Relaxed structures: P4/nmm PrOCl(001) on P4mm PbTiO3(100)

1 cell of PrOCl(001) on 1 of PbTiO3(100), with [010] along [010]; the film is strained by +1.6% and −4.2% in the plane and +1.7% along its normal. The learned potential PET-MAD placed the film on the substrate, for up to three pairs of terminations. DFT then relaxed up to 6 Å on each side of the interface, with the rest of the substrate held and the rest of the film rigid, and the same atoms of each slab alone.

The interface (6 Cl, 21 O, 5 Pb, 6 Pr and 5 Ti atoms), relaxed in r2SCAN+rVV10:
43
Lattice="3.8953 0 0 0 4.1329 0 0 0 53.76" pbc="T T F"
O 1.945 2.581 7.303
Pb 0.01 3.959 7.314
O 1.941 0.439 9.163
Ti 1.952 2.214 9.15
O 3.893 2.579 9.182
O 1.944 2.558 11.155
Pb 0.008 4.118 11.178
O 1.948 0.443 13.088
Ti 1.948 2.231 13.088
O 0 2.542 13.088
Pb 0 0.016 15.036
O 1.948 2.542 15.036
O 1.948 0.443 16.984
Ti 1.948 2.231 16.984
O 0 2.542 16.984
Pb 0 0.016 18.931
O 1.948 2.542 18.931
Ti 1.948 2.227 20.849
O 1.948 0.459 20.873
O 0.001 2.547 20.874
O 1.95 2.53 22.826
Pb 0 0.057 22.941
Ti 1.946 2.235 24.659
O 1.949 0.474 24.755
O 0.003 2.52 24.779
Cl 1.955 2.513 27.295
Pr 0.009 0.445 28.58
O 1.956 0.443 29.843
O 0.009 2.51 29.79
Pr 1.956 2.51 31.046
Cl 0.009 0.444 32.391
Cl 1.957 2.512 34.156
Pr 0.009 0.445 35.504
O 0.009 2.511 36.713
O 1.957 0.445 36.754
Pr 1.957 2.511 37.963
Cl 0.009 0.444 39.312
Cl 1.957 2.512 41.076
Pr 0.01 0.446 42.464
O 1.961 0.447 43.732
O 0.013 2.513 43.697
Pr 1.958 2.512 44.969
Cl 0.009 0.446 46.411

The strained slab of P4/nmm PrOCl(001) alone (6 Cl, 6 O and 6 Pr atoms), relaxed in r2SCAN+rVV10:
18
Lattice="3.8953 0 0 0 4.1329 0 0 0 33.6" pbc="T T F"
Cl 1.961 2.514 7.226
Pr 0.013 0.447 8.652
O 1.96 0.447 9.91
O 0.012 2.514 9.851
Pr 1.96 2.514 11.108
Cl 0.012 0.447 12.457
Cl 1.961 2.515 14.221
Pr 0.013 0.449 15.57
O 1.96 0.449 16.82
O 0.013 2.515 16.779
Pr 1.96 2.514 18.029
Cl 0.012 0.447 19.377
Cl 1.961 2.515 21.142
Pr 0.013 0.449 22.53
O 1.964 0.45 23.798
O 0.016 2.516 23.762
Pr 1.961 2.515 25.035
Cl 0.012 0.45 26.477

The interface (6 Cl, 21 O, 5 Pb, 6 Pr and 5 Ti atoms), relaxed in r2SCAN+rVV10:
43
Lattice="3.8953 0 0 0 4.1329 0 0 0 53.76" pbc="T T F"
O 0.003 2.51 6.893
O 1.948 0.468 7.003
Ti 1.946 2.236 7.082
Pb 0 0.076 8.747
O 1.948 2.512 8.892
O 1.946 0.462 10.857
Ti 1.941 2.227 10.877
O 0.001 2.549 10.854
Pb 0 0.016 12.791
O 1.948 2.542 12.791
O 1.948 0.443 14.738
Ti 1.948 2.231 14.738
O 0 2.542 14.738
Pb 0 0.016 16.686
O 1.948 2.542 16.686
O 1.948 0.443 18.634
Ti 1.948 2.231 18.634
O 0 2.542 18.634
Pb 0 4.128 20.536
O 1.948 2.557 20.566
O 0 2.566 22.522
O 1.947 0.438 22.556
Ti 1.948 2.225 22.57
O 1.948 2.584 24.427
Pb 0.002 4.02 24.36
Cl 0.029 3.921 27.665
Pr 1.977 1.872 29.039
O 1.977 3.938 30.241
O 0.029 1.871 30.297
Pr 0.029 3.938 31.496
Cl 1.977 1.874 32.841
Cl 0.03 3.942 34.605
Pr 1.977 1.876 35.954
O 0.029 1.876 37.204
O 1.977 3.942 37.163
Pr 0.029 3.942 38.413
Cl 1.977 1.874 39.762
Cl 0.03 3.942 41.526
Pr 1.978 1.877 42.914
O 1.981 3.944 44.146
O 0.033 1.877 44.182
Pr 0.03 3.942 45.419
Cl 1.977 1.877 46.861
